Relaxed structures from a DFT study of one NO molecule in phosphosilicate glass with one P to eight Si (modelled as Si32P4O74)

They can include metastable forms, forms that only their symmetry keeps from distorting, and reference structures, such as a clean host or a free molecule. Many lattices were held, and may come from another functional. Learned potentials proposed many of the starting structures, and made any amorphous part.

A cell of the film with one added NO (1 N, 75 O, 4 P and 32 Si atoms, net moment 1 μB), relaxed in r2SCAN+rVV10:
112
Lattice="12.0731 -0.0934 -0.0073 -0.094 11.4388 0.0469 -0.0072 0.0464 11.8446" pbc="T T T"
O 0.366 0.687 0.106
O 3.014 1.067 0.091
Si 4.094 5.954 0.185
O 5.557 1.661 0.293
O 1.325 3.106 0.348
O 9.919 11.039 0.347
Si 8.556 10.188 0.404
Si 7.129 1.405 0.453
O 7.599 4.83 0.461
O 7.314 11.227 0.54
Si 1.591 1.538 0.658
O 4.016 9.882 0.749
O 9.97 2.752 0.775
Si 1.451 4.641 0.765
P 6.959 6.096 0.778
O 3.012 5.027 0.936
O 5.432 6.018 1.131
O 8.604 9.245 1.724
O 7.633 2.159 1.809
O 7.603 6.809 2.029
O 6.051 8.842 2.036
O 1.569 1.276 2.243
Si 9.145 2.629 2.175
O 0.706 4.832 2.214
Si 4.659 9.614 2.184
O 0.734 7.401 2.381
Si 7.506 8.376 2.52
O 4.904 11.037 2.947
O 9.364 4.008 3.015
P 0.55 6.137 3.073
O 3.685 8.694 3.113
O 9.672 1.458 3.151
Si 1.117 0.361 3.469
O 1.812 10.411 3.57
O 11.539 11.302 3.583
O 11.203 5.853 3.708
O 7.701 8.539 4.117
Si 10.267 0.404 4.197
Si 10.289 4.587 4.204
O 1.593 5.871 4.229
Si 2.803 9.39 4.29
O 9.144 10.655 4.57
Si 5.045 11.157 4.559
O 1.531 1.295 4.718
O 11.32 3.473 4.79
O 4.814 1.266 4.94
O 6.533 10.759 5
Si 7.869 9.841 5.102
O 2.006 8.312 5.192
O 3.882 10.221 5.209
O 9.36 5.083 5.439
Si 2.344 6.739 5.381
O 3.976 6.651 5.365
O 10.604 1.104 5.626
Si 11.196 2.525 6.112
O 10.883 8.075 6.084
O 5.102 3.362 6.162
Si 1.692 1.416 6.29
P 4.68 1.877 6.375
O 6.075 5.702 6.627
Si 4.972 6.874 6.639
O 3.151 2.008 6.654
O 5.786 8.25 6.699
O 8.027 9.434 6.672
O 0.553 2.4 6.849
O 1.82 6.114 6.783
O 7.636 3.633 6.861
Si 9.071 4.371 6.873
O 1.465 11.322 6.917
Si 6.154 4.178 7.126
O 10.199 3.245 7.151
N 10.949 7.983 7.243
O 5.425 1.188 7.421
Si 6.855 8.96 7.7
O 4.031 6.848 7.964
O 9.106 5.452 8.063
O 3.477 10.53 8.074
Si 2.659 6.003 8.17
P 1.993 10.924 8.337
O 6.099 10.172 8.449
O 3.11 4.492 8.539
O 5.725 4.075 8.672
O 1.236 9.584 8.654
O 7.413 7.978 8.871
Si 4.701 10.462 9.182
O 1.908 0.539 9.292
O 11.391 5.595 9.348
O 1.814 6.612 9.38
Si 4.36 4.159 9.539
Si 9.794 5.428 9.531
O 4.825 0.289 10.103
O 4.297 9.177 10.099
O 9.55 4.014 10.249
Si 0.434 6.473 10.202
Si 0.595 9.423 10.186
O 11.495 10.427 10.244
O 4.046 2.792 10.273
O 9.217 6.721 10.323
O 10.491 1.519 10.378
Si 8.028 7.812 10.362
O 11.992 7.891 10.419
O 4.508 5.366 10.61
O 8.435 9.27 10.935
O 7.982 2.043 11.049
Si 11.131 0.226 11.13
Si 4.336 1.449 11.101
Si 9.495 2.63 11.056
O 1.863 9.52 11.188
Si 3.383 9.011 11.421
O 6.94 7.213 11.452
O 0.714 5.657 11.559
O 3.451 7.462 11.856

A cell of the film with one added NO (1 N, 75 O, 4 P and 32 Si atoms, net moment 1 μB), relaxed in r2SCAN+rVV10:
112
Lattice="12.0731 -0.0934 -0.0073 -0.094 11.4388 0.0469 -0.0072 0.0464 11.8446" pbc="T T T"
O 0.373 0.671 0.122
O 3.018 1.072 0.09
Si 4.095 5.952 0.171
O 5.56 1.667 0.285
O 1.314 3.101 0.34
Si 8.554 10.188 0.405
O 9.92 11.032 0.352
Si 7.131 1.41 0.452
O 7.602 4.829 0.457
O 7.316 11.231 0.541
Si 1.594 1.538 0.66
O 4.019 9.883 0.744
O 9.972 2.75 0.797
Si 1.443 4.638 0.753
P 6.956 6.093 0.776
O 3.006 5.022 0.907
O 5.429 6.007 1.124
O 8.595 9.242 1.723
O 7.625 2.163 1.812
O 7.597 6.804 2.03
O 6.043 8.833 2.038
O 1.58 1.288 2.248
Si 9.135 2.629 2.19
O 0.715 4.83 2.208
Si 4.654 9.611 2.182
O 0.733 7.4 2.374
Si 7.5 8.371 2.521
O 4.904 11.033 2.946
O 9.347 4.006 3.034
P 0.548 6.135 3.066
O 3.672 8.696 3.106
O 9.652 1.456 3.168
Si 1.117 0.373 3.471
O 1.81 10.422 3.577
O 11.538 11.317 3.575
O 11.197 5.846 3.689
O 7.698 8.536 4.117
Si 10.267 0.404 4.203
Si 10.287 4.591 4.209
O 1.583 5.873 4.23
Si 2.799 9.393 4.289
O 9.152 10.646 4.577
Si 5.047 11.152 4.558
O 1.525 1.306 4.723
O 11.316 3.474 4.793
O 4.808 1.26 4.937
O 6.537 10.76 4.998
Si 7.871 9.836 5.103
O 1.995 8.318 5.189
O 3.885 10.213 5.207
Si 2.332 6.745 5.381
O 3.965 6.658 5.363
O 9.374 5.1 5.452
O 10.609 1.101 5.632
Si 11.194 2.526 6.117
O 5.096 3.362 6.149
N 11.025 7.924 6.128
Si 1.689 1.421 6.295
P 4.679 1.877 6.37
O 6.065 5.704 6.615
Si 4.965 6.877 6.635
O 3.151 2.006 6.657
O 5.782 8.251 6.698
O 8.027 9.427 6.672
O 7.63 3.635 6.833
O 1.812 6.12 6.785
O 0.551 2.407 6.855
Si 9.066 4.371 6.874
O 1.461 11.326 6.92
Si 6.15 4.178 7.109
O 10.192 3.243 7.153
O 10.962 8.049 7.285
O 5.43 1.193 7.415
Si 6.853 8.959 7.7
O 4.027 6.85 7.962
O 9.08 5.434 8.079
O 3.479 10.539 8.069
Si 2.657 6.003 8.168
P 1.994 10.929 8.338
O 6.1 10.174 8.447
O 3.112 4.491 8.529
O 5.727 4.071 8.657
O 1.243 9.587 8.657
O 7.409 7.978 8.873
Si 4.702 10.466 9.178
O 1.91 0.541 9.295
O 11.385 5.613 9.324
O 1.815 6.606 9.383
Si 4.364 4.16 9.527
Si 9.791 5.429 9.535
O 4.827 0.293 10.099
O 4.295 9.181 10.093
Si 0.428 6.473 10.195
Si 0.598 9.425 10.186
O 11.498 10.429 10.246
O 4.047 2.796 10.267
O 9.575 4.021 10.273
O 9.216 6.724 10.324
O 10.504 1.523 10.398
Si 8.025 7.813 10.363
O 11.993 7.894 10.413
O 4.516 5.37 10.594
O 8.43 9.272 10.935
Si 11.137 0.223 11.142
Si 4.338 1.454 11.096
O 7.993 2.049 11.055
Si 9.507 2.634 11.073
O 1.864 9.519 11.191
Si 3.385 9.012 11.417
O 0.692 5.648 11.55
O 6.937 7.213 11.453
O 3.456 7.462 11.849

A cell of the film with one added NO (1 N, 75 O, 4 P and 32 Si atoms, net moment 1 μB), relaxed in r2SCAN+rVV10:
112
Lattice="12.0731 -0.0934 -0.0073 -0.094 11.4388 0.0469 -0.0072 0.0464 11.8446" pbc="T T T"
O 0.384 0.674 0.112
O 3.029 1.063 0.097
Si 4.086 5.971 0.165
O 5.571 1.662 0.307
O 1.333 3.095 0.348
Si 8.566 10.188 0.413
O 9.933 11.03 0.361
Si 7.144 1.413 0.464
O 7.577 4.832 0.461
O 7.33 11.234 0.552
Si 1.606 1.53 0.666
Si 1.438 4.636 0.745
O 4.03 9.89 0.747
O 9.986 2.746 0.801
P 6.944 6.101 0.782
O 2.994 5.048 0.907
O 5.413 6.035 1.126
O 8.604 9.237 1.728
O 7.642 2.165 1.822
O 7.587 6.806 2.038
O 6.051 8.85 2.052
O 1.577 1.264 2.249
Si 9.152 2.633 2.197
O 0.693 4.831 2.192
Si 4.656 9.619 2.189
O 0.731 7.397 2.372
Si 7.504 8.374 2.528
N 4.081 3.332 2.997
O 5.172 3.739 3.01
O 9.372 4.017 3.029
O 4.896 11.039 2.962
P 0.557 6.13 3.062
O 3.671 8.696 3.102
O 9.664 1.465 3.183
Si 1.118 0.365 3.483
O 1.804 10.411 3.599
O 11.538 11.313 3.594
O 11.222 5.85 3.725
O 7.708 8.536 4.124
Si 10.269 0.407 4.218
Si 10.298 4.591 4.221
O 1.622 5.855 4.197
Si 2.799 9.378 4.294
O 9.149 10.651 4.584
Si 5.043 11.14 4.575
O 1.532 1.306 4.727
O 11.322 3.469 4.804
O 4.808 1.244 4.966
O 6.534 10.751 5.01
Si 7.873 9.835 5.112
O 2.005 8.286 5.184
O 3.886 10.192 5.218
O 3.994 6.644 5.348
Si 2.361 6.716 5.362
O 9.371 5.088 5.456
O 10.607 1.102 5.649
Si 11.197 2.525 6.13
O 5.097 3.355 6.166
Si 1.69 1.421 6.299
P 4.676 1.873 6.395
O 6.084 5.694 6.618
Si 4.982 6.865 6.63
O 3.15 2.005 6.673
O 5.791 8.243 6.702
O 8.034 9.425 6.679
O 7.635 3.615 6.838
O 1.838 6.075 6.757
O 0.554 2.406 6.865
Si 9.064 4.365 6.881
O 1.463 11.326 6.922
Si 6.16 4.17 7.119
O 10.2 3.247 7.167
O 5.427 1.196 7.445
Si 6.857 8.957 7.705
O 4.033 6.833 7.949
O 9.057 5.423 8.091
O 3.484 10.551 8.071
Si 2.665 5.981 8.152
P 1.996 10.932 8.34
O 6.102 10.177 8.443
O 3.123 4.475 8.536
O 5.738 4.073 8.669
O 1.251 9.587 8.661
O 7.409 7.981 8.883
Si 4.708 10.48 9.178
O 1.909 0.544 9.296
O 11.373 5.632 9.303
O 1.81 6.594 9.353
Si 4.375 4.16 9.539
Si 9.785 5.431 9.537
O 4.841 0.301 10.106
O 4.296 9.195 10.092
Si 0.43 6.469 10.177
Si 0.605 9.43 10.189
O 11.497 10.425 10.247
O 4.065 2.803 10.292
O 9.591 4.026 10.286
O 9.212 6.724 10.332
O 10.505 1.52 10.399
Si 8.025 7.817 10.372
O -0.062 7.985 10.418
O 4.514 5.381 10.596
O 8.438 9.275 10.941
Si 11.143 0.222 11.142
Si 4.351 1.454 11.113
O 7.998 2.056 11.063
Si 9.515 2.635 11.079
O 1.866 9.539 11.198
Si 3.387 9.03 11.417
O 0.69 5.629 11.524
O 6.935 7.224 11.462
O 3.444 7.477 11.837

A cell of the film with one added NO (1 N, 75 O, 4 P and 32 Si atoms, net moment 1 μB), relaxed in r2SCAN+rVV10:
112
Lattice="12.0731 -0.0934 -0.0073 -0.094 11.4388 0.0469 -0.0072 0.0464 11.8446" pbc="T T T"
O 0.369 0.66 0.118
O 3.014 1.062 0.092
Si 4.065 5.959 0.173
O 5.557 1.664 0.292
O 1.309 3.087 0.346
Si 8.549 10.186 0.409
O 9.915 11.03 0.355
Si 7.13 1.411 0.451
O 7.553 4.826 0.459
O 7.313 11.233 0.546
Si 1.59 1.523 0.663
Si 1.422 4.629 0.743
O 4.01 9.88 0.744
O 9.971 2.736 0.795
P 6.927 6.099 0.779
O 2.978 5.031 0.912
O 5.397 6.041 1.124
O 8.59 9.241 1.727
O 7.622 2.172 1.809
O 7.579 6.808 2.027
O 6.037 8.849 2.045
O 1.578 1.263 2.249
Si 9.136 2.632 2.19
O 0.671 4.828 2.188
Si 4.642 9.617 2.185
O 0.711 7.395 2.37
Si 7.49 8.373 2.523
O 9.368 4.016 3.016
O 4.88 11.038 2.953
O 4.94 3.729 3.08
P 0.54 6.127 3.06
O 3.661 8.694 3.103
O 9.632 1.461 3.179
N 6.025 4.032 3.375
Si 1.103 0.36 3.475
O 1.781 10.401 3.594
O 11.519 11.32 3.571
O 11.21 5.846 3.732
O 7.69 8.531 4.12
Si 10.25 0.403 4.207
Si 10.284 4.584 4.217
O 1.612 5.852 4.189
Si 2.786 9.378 4.292
O 9.137 10.642 4.575
Si 5.028 11.147 4.566
O 1.512 1.295 4.726
O 11.307 3.461 4.801
O 4.798 1.251 4.961
O 6.52 10.752 4.998
Si 7.856 9.834 5.104
O 2 8.283 5.184
O 3.869 10.202 5.211
O 3.986 6.632 5.34
Si 2.352 6.711 5.355
O 9.351 5.074 5.451
O 10.592 1.092 5.639
Si 11.181 2.515 6.125
O 5.067 3.352 6.187
Si 1.672 1.405 6.298
P 4.66 1.863 6.396
O 6.072 5.684 6.613
Si 4.971 6.857 6.624
O 3.131 1.985 6.673
O 1.827 6.07 6.749
O 5.782 8.234 6.693
O 8.016 9.427 6.673
O 7.617 3.602 6.842
O 0.537 2.392 6.862
Si 9.046 4.352 6.877
O 1.442 11.31 6.92
Si 6.145 4.162 7.124
O 10.182 3.234 7.162
O 5.413 1.181 7.441
Si 6.843 8.951 7.699
O 4.02 6.831 7.942
O 9.044 5.414 8.084
Si 2.653 5.978 8.147
O 3.465 10.536 8.07
P 1.977 10.918 8.338
O 6.082 10.163 8.442
O 3.112 4.474 8.531
O 5.73 4.077 8.677
O 1.232 9.574 8.66
O 7.401 7.976 8.875
Si 4.688 10.464 9.177
O 1.89 0.531 9.293
O 11.361 5.623 9.296
O 1.795 6.59 9.346
Si 4.36 4.156 9.538
Si 9.772 5.425 9.53
O 4.822 0.286 10.104
O 4.276 9.18 10.092
Si 0.417 6.461 10.172
Si 0.586 9.42 10.189
O 11.481 10.417 10.246
O 4.046 2.792 10.276
O 9.578 4.021 10.282
O 9.2 6.718 10.325
O 10.499 1.516 10.394
Si 8.012 7.811 10.366
O 11.993 7.882 10.41
O 4.494 5.37 10.602
O 8.422 9.269 10.939
Si 11.13 0.216 11.14
Si 4.335 1.447 11.102
O 7.989 2.048 11.052
Si 9.505 2.628 11.072
O 1.847 9.53 11.197
Si 3.366 9.016 11.418
O 0.68 5.621 11.518
O 6.921 7.216 11.453
O 3.417 7.464 11.841

A cell of the film with one added NO (1 N, 75 O, 4 P and 32 Si atoms, net moment 1 μB), relaxed in r2SCAN+rVV10:
112
Lattice="12.0731 -0.0934 -0.0073 -0.094 11.4388 0.0469 -0.0072 0.0464 11.8446" pbc="T T T"
O 3.033 1.071 0.092
O 0.394 0.636 0.159
Si 4.086 5.943 0.169
O 5.575 1.684 0.265
O 1.308 3.085 0.338
Si 8.552 10.196 0.41
O 9.921 11.036 0.363
Si 7.144 1.426 0.452
O 7.594 4.825 0.462
O 7.318 11.246 0.537
Si 1.61 1.527 0.671
Si 1.432 4.627 0.739
O 4.02 9.879 0.736
O 9.987 2.751 0.839
P 6.947 6.089 0.774
O 2.993 5.016 0.903
O 5.419 6.002 1.125
O 8.586 9.259 1.735
O 7.622 2.176 1.82
O 7.591 6.809 2.02
O 6.033 8.83 2.041
Si 9.127 2.639 2.219
O 0.691 4.83 2.188
Si 4.645 9.612 2.179
O 1.616 1.291 2.261
O 0.719 7.397 2.361
Si 7.493 8.374 2.518
O 4.896 11.032 2.945
O 9.344 4.023 3.053
P 0.548 6.131 3.055
O 3.652 8.702 3.095
O 9.617 1.471 3.216
Si 1.121 0.389 3.482
O 1.793 10.427 3.609
O 11.535 11.357 3.564
O 11.214 5.848 3.717
O 7.695 8.536 4.114
Si 10.266 0.411 4.222
Si 10.29 4.596 4.229
O 1.61 5.865 4.195
Si 2.793 9.39 4.293
O 9.167 10.637 4.589
Si 5.047 11.146 4.557
O 1.525 1.323 4.734
O 11.315 3.469 4.803
O 4.8 1.25 4.941
O 6.542 10.765 4.989
Si 7.872 9.835 5.098
O 1.998 8.301 5.184
O 3.893 10.198 5.207
O 3.982 6.651 5.345
Si 2.349 6.73 5.359
O 9.381 5.102 5.473
O 10.623 1.096 5.655
Si 11.2 2.527 6.131
O 5.095 3.355 6.147
Si 1.691 1.428 6.306
P 4.682 1.87 6.374
O 6.072 5.695 6.608
Si 4.973 6.868 6.623
O 3.157 1.998 6.674
O 5.788 8.24 6.695
O 8.025 9.414 6.662
O 7.63 3.621 6.822
O 1.825 6.093 6.756
O 0.558 2.418 6.871
Si 9.062 4.363 6.888
O 1.451 11.332 6.924
Si 6.154 4.17 7.104
O 10.199 3.245 7.167
O 5.443 1.189 7.414
Si 6.857 8.951 7.697
O 4.027 6.84 7.946
O 8.483 0.885 8.022
O 9.045 5.406 8.109
Si 2.657 5.993 8.149
O 3.467 10.539 8.07
P 1.981 10.929 8.341
O 6.08 10.161 8.433
O 3.111 4.484 8.523
O 5.728 4.068 8.653
O 1.229 9.589 8.658
N 8.625 0.007 8.773
O 7.411 7.981 8.878
Si 4.69 10.455 9.175
O 1.9 0.54 9.301
O 11.376 5.637 9.292
O 1.81 6.606 9.356
Si 4.363 4.154 9.521
Si 9.79 5.432 9.546
O 4.832 0.281 10.098
O 4.285 9.169 10.087
O 4.045 2.784 10.249
Si 0.428 6.471 10.175
Si 0.593 9.427 10.191
O 9.62 4.038 10.318
O 9.215 6.727 10.335
O 11.495 10.432 10.258
O 10.555 1.549 10.442
Si 8.02 7.811 10.37
O 11.996 7.89 10.411
O 4.509 5.359 10.594
O 8.425 9.258 10.96
Si 4.347 1.451 11.089
O 8.025 2.069 11.07
Si 9.54 2.648 11.11
Si 11.151 0.222 11.168
O 1.861 9.517 11.193
O 6.92 7.201 11.444
Si 3.38 9.004 11.415
O 0.69 5.627 11.519
O 3.447 7.454 11.846

A cell of the film with one added NO (1 N, 75 O, 4 P and 32 Si atoms, net moment 1 μB), relaxed in r2SCAN+rVV10:
112
Lattice="12.0731 -0.0934 -0.0073 -0.094 11.4388 0.0469 -0.0072 0.0464 11.8446" pbc="T T T"
O 3.032 1.071 0.093
O 0.391 0.634 0.163
Si 4.085 5.942 0.168
O 5.574 1.683 0.268
O 1.306 3.083 0.338
Si 8.549 10.195 0.408
O 9.915 11.039 0.361
Si 7.143 1.423 0.454
O 7.59 4.831 0.457
O 7.314 11.242 0.543
Si 1.608 1.526 0.673
Si 1.432 4.624 0.737
O 4.024 9.873 0.738
O 9.983 2.752 0.838
P 6.945 6.094 0.777
O 2.994 5.011 0.9
O 5.416 6.007 1.125
O 8.586 9.25 1.727
O 7.621 2.176 1.819
O 7.588 6.806 2.028
O 6.034 8.832 2.057
Si 9.126 2.641 2.219
O 0.691 4.829 2.186
Si 4.644 9.611 2.184
O 1.615 1.291 2.263
O 0.723 7.397 2.356
Si 7.496 8.372 2.524
O 4.89 11.033 2.949
O 9.342 4.026 3.051
P 0.548 6.132 3.05
O 3.648 8.701 3.098
O 9.617 1.475 3.219
O 11.629 -0.073 3.53
Si 1.123 0.392 3.487
O 1.787 10.425 3.612
O 11.212 5.853 3.709
O 7.711 8.537 4.117
Si 10.265 0.42 4.231
Si 10.29 4.602 4.225
O 1.607 5.865 4.193
Si 2.788 9.389 4.295
O 9.167 10.646 4.601
Si 5.045 11.142 4.561
O 1.539 1.324 4.737
O 11.317 3.475 4.797
O 4.806 1.246 4.951
O 6.539 10.754 4.99
Si 7.875 9.835 5.105
O 1.994 8.298 5.186
O 3.887 10.198 5.21
O 3.979 6.649 5.34
Si 2.346 6.727 5.357
O 9.385 5.111 5.471
O 10.623 1.107 5.663
Si 11.207 2.54 6.13
O 5.098 3.353 6.15
Si 1.697 1.432 6.31
P 4.691 1.868 6.382
O 6.07 5.696 6.605
Si 4.969 6.867 6.619
O 3.166 1.988 6.688
O 5.783 8.239 6.688
O 8.023 9.409 6.668
O 7.634 3.63 6.815
O 1.824 6.086 6.753
O 0.567 2.431 6.865
Si 9.065 4.373 6.886
O 1.444 11.339 6.932
Si 6.157 4.172 7.103
O 10.21 3.262 7.167
O 5.459 1.193 7.423
Si 6.848 8.946 7.696
O 4.024 6.84 7.941
N 8.471 0.829 7.952
O 9.043 5.414 8.109
Si 2.656 5.989 8.146
O 3.463 10.549 8.072
P 1.977 10.934 8.347
O 6.072 10.154 8.432
O 3.115 4.482 8.521
O 8.7 -0.027 8.709
O 5.733 4.07 8.653
O 1.23 9.591 8.663
O 7.403 7.977 8.878
Si 4.686 10.454 9.177
O 1.897 0.542 9.31
O 11.37 5.635 9.296
O 1.806 6.601 9.352
Si 4.367 4.154 9.521
Si 9.784 5.434 9.548
O 4.832 0.279 10.101
O 4.275 9.168 10.086
O 4.049 2.784 10.249
Si 0.426 6.469 10.174
Si 0.593 9.426 10.195
O 9.61 4.037 10.316
O 9.21 6.73 10.336
O 11.493 10.43 10.262
O 10.556 1.551 10.443
Si 8.016 7.816 10.37
O 11.997 7.889 10.411
O 4.512 5.361 10.593
O 8.422 9.27 10.947
Si 4.346 1.45 11.09
O 8.025 2.057 11.069
Si 9.537 2.646 11.108
Si 11.15 0.223 11.169
O 1.857 9.518 11.201
Si 3.376 9.003 11.419
O 0.691 5.626 11.518
O 6.922 7.214 11.454
O 3.441 7.451 11.845

A cell of the film with one added NO (1 N, 75 O, 4 P and 32 Si atoms, net moment 1 μB), relaxed in r2SCAN+rVV10:
112
Lattice="12.0731 -0.0934 -0.0073 -0.094 11.4388 0.0469 -0.0072 0.0464 11.8446" pbc="T T T"
O 3.06 1.051 0.089
O 0.418 0.618 0.214
O 5.601 1.682 0.236
Si 4.105 5.923 0.158
O 1.34 3.068 0.338
Si 7.166 1.416 0.436
O 7.621 4.817 0.421
Si 8.562 10.183 0.395
O 9.933 11.023 0.365
O 7.332 11.234 0.537
Si 1.648 1.516 0.687
Si 1.449 4.613 0.731
O 4.069 9.864 0.711
O 10.006 2.749 0.847
P 6.97 6.074 0.751
O 3.007 5.012 0.906
O 5.444 5.974 1.104
O 8.596 9.225 1.703
O 7.631 2.175 1.803
O 7.61 6.779 2.008
O 6.045 8.799 2.053
Si 9.134 2.63 2.218
O 0.692 4.817 2.172
Si 4.663 9.594 2.166
O 1.676 1.292 2.279
O 0.717 7.384 2.349
Si 7.511 8.344 2.503
O 4.911 11.014 2.932
P 0.549 6.117 3.042
O 9.346 4.007 3.063
O 3.647 8.692 3.066
O 9.61 1.451 3.208
O 11.646 -0.072 3.489
Si 1.142 0.389 3.484
O 1.803 10.423 3.622
O 11.216 5.834 3.707
O 7.731 8.51 4.096
Si 10.282 0.401 4.208
Si 10.297 4.584 4.233
O 1.613 5.849 4.178
Si 2.805 9.373 4.281
Si 5.065 11.121 4.545
O 9.194 10.617 4.584
O 1.522 1.32 4.743
O 11.328 3.464 4.809
O 4.807 1.22 4.937
O 6.566 10.742 4.965
Si 7.895 9.812 5.076
O 2.01 8.281 5.168
O 3.92 10.163 5.193
O 3.989 6.625 5.324
Si 2.357 6.709 5.342
O 9.39 5.09 5.48
O 10.638 1.088 5.638
Si 11.209 2.514 6.132
O 5.111 3.33 6.128
Si 1.698 1.418 6.313
P 4.691 1.848 6.366
O 6.086 5.67 6.583
Si 4.982 6.839 6.602
O 8.029 9.381 6.639
O 3.168 1.987 6.668
O 1.832 6.073 6.739
O 5.79 8.216 6.677
O 7.641 3.596 6.823
O 0.563 2.404 6.881
Si 9.07 4.345 6.891
O 1.468 11.32 6.925
Si 6.163 4.148 7.089
O 10.205 3.225 7.169
O 5.45 1.171 7.409
Si 6.859 8.924 7.677
O 4.04 6.806 7.926
O 9.05 5.385 8.115
Si 2.663 5.972 8.133
O 3.486 10.522 8.06
N 9.688 10.753 8.19
O 9.17 0.294 8.308
P 2.003 10.916 8.339
O 6.112 10.152 8.408
O 3.105 4.462 8.513
O 5.725 4.055 8.634
O 1.247 9.578 8.659
O 7.417 7.959 8.861
Si 4.721 10.443 9.154
O 1.929 0.527 9.3
O 11.387 5.641 9.28
O 1.822 6.6 9.337
Si 4.362 4.131 9.504
Si 9.805 5.424 9.545
O 4.852 0.26 10.088
O 4.326 9.149 10.063
O 4.048 2.759 10.227
Si 0.446 6.462 10.165
Si 0.628 9.414 10.198
O 9.656 4.029 10.322
O 9.229 6.725 10.327
O 11.543 10.428 10.293
Si 8.034 7.81 10.353
O -0.048 7.975 10.429
O 10.605 1.54 10.468
O 4.511 5.332 10.582
O 8.431 9.273 10.922
Si 4.366 1.432 11.072
O 8.067 2.04 11.059
Si 9.575 2.638 11.115
Si 11.188 0.213 11.203
O 1.906 9.503 11.184
O 6.941 7.207 11.44
Si 3.425 8.988 11.394
O 0.713 5.603 11.499
O 3.482 7.439 11.83

A cell of the film with one added NO (1 N, 75 O, 4 P and 32 Si atoms, net moment 1 μB), relaxed in r2SCAN+rVV10:
112
Lattice="12.0731 -0.0934 -0.0073 -0.094 11.4388 0.0469 -0.0072 0.0464 11.8446" pbc="T T T"
O 0.371 0.677 0.146
O 3.021 1.071 0.116
Si 4.094 5.945 0.184
O 5.563 1.682 0.291
O 1.318 3.1 0.354
Si 8.548 10.195 0.41
O 9.914 11.04 0.36
Si 7.134 1.422 0.453
O 7.613 4.835 0.457
O 7.312 11.242 0.549
Si 1.596 1.539 0.682
O 4.03 9.889 0.749
O 9.978 2.76 0.79
Si 1.435 4.639 0.76
P 6.958 6.093 0.779
O 2.996 5.031 0.925
O 5.432 5.992 1.132
O 8.593 9.247 1.727
O 7.628 2.183 1.808
O 7.595 6.807 2.032
O 6.042 8.84 2.043
Si 9.141 2.642 2.182
O 0.692 4.835 2.208
Si 4.654 9.618 2.191
O 1.574 1.291 2.269
O 0.731 7.403 2.377
Si 7.497 8.374 2.522
O 9.366 4.016 3.028
O 4.89 11.042 2.951
P 0.546 6.139 3.071
O 3.674 8.698 3.113
O 9.651 1.458 3.15
Si 1.106 0.363 3.482
O 1.795 10.409 3.57
O 11.525 11.311 3.584
O 11.203 5.862 3.717
O 7.69 8.542 4.118
Si 10.252 0.411 4.197
Si 10.288 4.598 4.217
O 1.595 5.868 4.221
Si 2.788 9.389 4.29
O 9.133 10.659 4.583
Si 5.026 11.163 4.564
O 1.514 1.282 4.742
O 11.321 3.487 4.805
O 4.791 1.269 4.945
O 6.516 10.768 4.998
Si 7.848 9.845 5.099
O 1.993 8.306 5.189
O 3.864 10.223 5.211
O 9.355 5.091 5.449
Si 2.339 6.736 5.379
O 3.971 6.651 5.367
O 10.582 1.124 5.619
Si 11.184 2.533 6.123
O 5.083 3.371 6.157
Si 1.678 1.415 6.312
P 4.664 1.887 6.379
O 6.069 5.707 6.629
Si 4.961 6.873 6.645
O 3.136 2.016 6.665
O 5.759 8.256 6.715
O 7.998 9.427 6.663
O 7.62 3.628 6.842
O 1.813 6.105 6.779
O 0.536 2.4 6.865
Si 9.053 4.373 6.877
O 1.46 11.328 6.951
Si 6.143 4.178 7.119
O 10.185 3.251 7.16
O 10.801 9.782 7.224
O 5.417 1.203 7.422
Si 6.839 8.963 7.706
N 10.355 10.646 7.868
O 4.02 6.836 7.969
O 9.06 5.436 8.082
O 3.484 10.547 8.085
Si 2.649 5.992 8.168
P 1.999 10.932 8.365
O 3.099 4.481 8.539
O 6.1 10.184 8.457
O 5.715 4.069 8.667
O 1.259 9.586 8.693
O 7.4 7.984 8.878
Si 4.705 10.47 9.193
O 1.917 0.541 9.326
O 11.372 5.633 9.314
O 1.806 6.602 9.38
Si 4.352 4.152 9.537
Si 9.78 5.436 9.531
O 4.829 0.29 10.121
O 4.297 9.179 10.1
Si 0.422 6.47 10.195
Si 0.614 9.42 10.22
O 4.034 2.788 10.274
O 9.58 4.025 10.268
O 9.206 6.729 10.326
O 11.515 10.422 10.287
O 10.513 1.523 10.402
Si 8.015 7.819 10.368
O 11.997 7.892 10.427
O 4.504 5.36 10.606
O 8.421 9.276 10.943
Si 4.335 1.454 11.112
O 7.998 2.052 11.052
Si 9.512 2.638 11.068
Si 11.139 0.229 11.159
O 1.873 9.51 11.227
Si 3.398 9.009 11.431
O 0.686 5.636 11.544
O 6.927 7.215 11.458
O 3.471 7.46 11.863
